Relaxed structures: P-3m1 Ta2C(0001) on P4/nmm BiOF(001)

5 cells of Ta2C(0001) on 3 of BiOF(001), with [1-100] along [110]; the film is strained by +2.0% and −1.9% in the plane and +0.1% along its normal. The learned potential PET-MAD placed the film on the substrate, for up to three pairs of terminations. DFT then relaxed up to 6 Å on each side of the interface, with the rest of the substrate held and the rest of the film rigid, and the same atoms of each slab alone.

The interface (18 Bi, 15 C, 18 F, 18 O and 30 Ta atoms), relaxed in r2SCAN+rVV10:
99
Lattice="3.7289 3.7289 0 -7.4578 3.7289 0 0 0 44.8" pbc="T T F"
F -5.457 3.902 6.793
F -1.728 3.902 6.793
F 2.001 3.902 6.793
Bi -0.102 1.746 7.617
Bi -3.831 5.475 7.617
Bi -0.102 5.475 7.617
O -1.885 1.847 8.925
O 1.844 1.847 8.925
O -3.744 3.707 8.924
O -0.016 3.707 8.924
O -1.885 5.576 8.925
O -3.744 7.435 8.924
Bi -5.639 3.669 10.213
Bi -1.91 3.669 10.213
Bi 1.819 3.669 10.213
F -3.68 1.938 11.086
F 0.049 1.937 11.086
F -3.68 5.666 11.086
F -5.593 3.729 12.966
F -1.864 3.729 12.966
F 1.864 3.729 12.966
Bi -3.729 1.864 13.816
Bi 0 1.864 13.816
Bi -3.729 5.593 13.816
O 0 0 15.114
O -1.864 1.864 15.114
O 1.864 1.864 15.114
O -3.729 3.729 15.114
O 0 3.729 15.114
O -1.864 5.593 15.114
Bi -5.593 3.729 16.411
Bi -1.864 3.729 16.411
Bi 1.864 3.729 16.411
F -3.729 1.864 17.261
F 0 1.864 17.261
F -3.729 5.593 17.261
F 1.742 3.597 19.145
F -1.78 3.708 19.138
F -5.602 3.807 19.137
Bi 0.031 1.887 19.997
Bi -0.024 5.531 20.001
Bi -3.782 5.561 20.004
O -3.737 3.683 21.245
O -1.901 5.573 21.246
O -1.863 1.828 21.329
O -0.008 3.707 21.326
O 3.7 3.723 21.333
O -5.605 5.58 21.326
Bi -5.593 3.684 22.593
Bi -1.902 3.721 22.591
Bi 1.92 3.777 22.613
F -3.564 5.196 23.426
F -0.394 5.744 23.428
F 0.379 2.24 24.181
Ta -3.522 5.085 25.607
Ta -0.5 5.788 25.606
Ta -1.272 2.794 25.675
Ta 1.715 3.571 25.669
Ta -6.52 4.31 25.674
C -2.533 1.57 26.895
C 0.46 2.318 26.915
C -4.749 3.807 26.855
C -1.78 4.568 26.857
C -4.017 6.783 26.896
Ta -3.031 3.317 28.114
Ta -0.056 4.063 28.133
Ta -5.254 5.534 28.132
Ta -2.27 6.287 28.116
Ta -0.795 1.064 28.151
Ta -1.321 2.773 30.576
Ta 1.662 3.519 30.576
Ta -6.541 4.265 30.576
Ta -3.558 5.011 30.576
Ta -0.575 5.757 30.576
C -2.564 1.531 31.83
C 0.419 2.276 31.83
C -4.801 3.768 31.83
C -1.818 4.514 31.83
C -4.055 6.751 31.83
Ta -0.824 1.033 33.084
Ta -3.061 3.271 33.084
Ta -0.078 4.016 33.084
Ta -5.298 5.508 33.084
Ta -2.315 6.254 33.084
Ta -1.349 2.74 35.496
Ta 1.634 3.486 35.496
Ta -6.569 4.232 35.496
Ta -3.586 4.977 35.496
Ta -0.603 5.723 35.496
C -2.594 1.498 36.744
C 0.39 2.244 36.744
C -4.831 3.736 36.744
C -1.848 4.481 36.744
C -4.085 6.719 36.744
Ta -0.851 1.003 38.01
Ta -3.088 3.241 38.01
Ta -0.105 3.986 38.01
Ta -5.325 5.478 38.01
Ta -2.342 6.224 38.01

The strained slab of P-3m1 Ta2C(0001) alone (15 C and 30 Ta atoms), relaxed in r2SCAN+rVV10:
45
Lattice="3.7289 3.7289 0 -7.4578 3.7289 0 0 0 25.6" pbc="T T F"
Ta -1.269 2.808 6.629
Ta 1.714 3.553 6.629
Ta -6.489 4.299 6.629
Ta -3.506 5.045 6.629
Ta -0.523 5.791 6.629
C -2.519 1.563 7.849
C 0.465 2.309 7.849
C -4.756 3.801 7.849
C -1.773 4.546 7.849
C -4.01 6.784 7.849
Ta -0.783 1.063 9.091
Ta -3.021 3.301 9.091
Ta -0.038 4.046 9.091
Ta -5.258 5.538 9.091
Ta -2.275 6.284 9.091
Ta -1.318 2.762 11.547
Ta 1.665 3.507 11.547
Ta -6.539 4.253 11.547
Ta -3.556 4.999 11.547
Ta -0.572 5.745 11.547
C -2.561 1.519 12.8
C 0.422 2.264 12.8
C -4.799 3.756 12.8
C -1.815 4.502 12.8
C -4.053 6.739 12.8
Ta -0.821 1.022 14.054
Ta -3.058 3.259 14.054
Ta -0.075 4.005 14.054
Ta -5.296 5.496 14.054
Ta -2.313 6.242 14.054
Ta -1.346 2.728 16.467
Ta 1.637 3.474 16.467
Ta -6.567 4.22 16.467
Ta -3.584 4.965 16.467
Ta -0.601 5.711 16.467
C -2.591 1.487 17.715
C 0.392 2.232 17.715
C -4.828 3.724 17.715
C -1.845 4.47 17.715
C -4.083 6.707 17.715
Ta -0.848 0.991 18.981
Ta -3.085 3.229 18.981
Ta -0.102 3.975 18.981
Ta -5.323 5.466 18.981
Ta -2.34 6.212 18.981
